Relaxed crystal structures

SrN (C2/m), no spin, relaxed in r2SCAN+rVV10:
{"group": "C2/m", "cell": {"a": 13.467, "b": 3.749, "c": 6.704, "beta": 94.55}, "sites": [["Sr", "4i", 0.1513, 0, 0.3928], ["Sr", "4i", 0.3536, 0, 0.0935], ["N", "4i", 0.2474, 0, 0.7491], ["N", "4i", 0.0228, 0, 0.0816]]}

Sr2BiTe2 (Pmn21), relaxed in r2SCAN+rVV10:
{"group": "Pmn2_1", "cell": {"a": 4.663, "b": 33.466, "c": 4.72}, "sites": [["Bi", "2a", 0, 0.0475, 0.035], ["Bi", "2a", 0, 0.9569, 0.9681], ["Sr", "2a", 0, 0.1526, 0.0204], ["Te", "2a", 0, 0.8502, 0.0196], ["Te", "2a", 0, 0.2512, 0.0163], ["Sr", "2a", 0, 0.7497, 0.0164], ["Sr", "2a", 0, 0.3506, 0.0165], ["Te", "2a", 0, 0.6497, 0.0164], ["Te", "2a", 0, 0.4502, 0.0165], ["Sr", "2a", 0, 0.5499, 0.0165]]}

Sr3Bi2Te3 (Pmn21), relaxed in r2SCAN+rVV10:
{"group": "Pmn2_1", "cell": {"a": 4.653, "b": 26.789, "c": 4.726}, "sites": [["Bi", "2a", 0, 0.0593, 0.036], ["Bi", "2a", 0, 0.9457, 0.9653], ["Sr", "2a", 0, 0.1904, 0.0209], ["Te", "2a", 0, 0.813, 0.02], ["Te", "2a", 0, 0.3137, 0.0165], ["Sr", "2a", 0, 0.6874, 0.0166], ["Sr", "2a", 0, 0.438, 0.0166], ["Te", "2a", 0, 0.5625, 0.0166]]}

Sr3Bi2Te3 (Pmm2), relaxed in r2SCAN:
{"group": "Pmm2", "cell": {"a": 4.666, "b": 13.434, "c": 4.775}, "sites": [["Bi", "1a", 0, 0, 0.031], ["Bi", "1c", 0.5, 0, 0.4473], ["Sr", "2g", 0, 0.2513, 0.0384], ["Te", "2h", 0.5, 0.2467, 0.535], ["Te", "1b", 0, 0.5, 0.0254], ["Sr", "1d", 0.5, 0.5, 0.5256]]}

Sr11Bi3N3Te2 (P4mm), relaxed in r2SCAN:
{"group": "P4mm", "cell": {"a": 5.138, "c": 22.477}, "sites": [["Sr", "1a", 0, 0, 0], ["Te", "1b", 0.5, 0.5, 0.0118], ["N", "1a", 0, 0, 0.1107], ["Sr", "2c", 0.5, 0, 0.1208], ["Bi", "1b", 0.5, 0.5, 0.2341], ["Sr", "1a", 0, 0, 0.2397], ["N", "1a", 0, 0, 0.3498], ["Sr", "2c", 0.5, 0, 0.3569], ["Bi", "1b", 0.5, 0.5, 0.4687], ["Sr", "1a", 0, 0, 0.4757], ["N", "1a", 0, 0, 0.5878], ["Sr", "2c", 0.5, 0, 0.5922], ["Bi", "1b", 0.5, 0.5, 0.6983], ["Sr", "1a", 0, 0, 0.7093], ["Sr", "1b", 0.5, 0.5, 0.8475], ["Te", "1a", 0, 0, 0.8566]]}

Sr11Bi3N3Te2 (P4/mmm), relaxed in r2SCAN+rVV10:
{"group": "P4/mmm", "cell": {"a": 5.117, "c": 22.331}, "sites": [["Bi", "1a", 0, 0, 0], ["Sr", "1c", 0.5, 0.5, 0], ["Sr", "2g", 0, 0, 0.1437], ["Te", "2h", 0.5, 0.5, 0.164], ["N", "2g", 0, 0, 0.2633], ["Sr", "4i", 0, 0.5, 0.2667], ["Bi", "2h", 0.5, 0.5, 0.3838], ["Sr", "2g", 0, 0, 0.383], ["N", "1b", 0, 0, 0.5], ["Sr", "2e", 0, 0.5, 0.5]]}
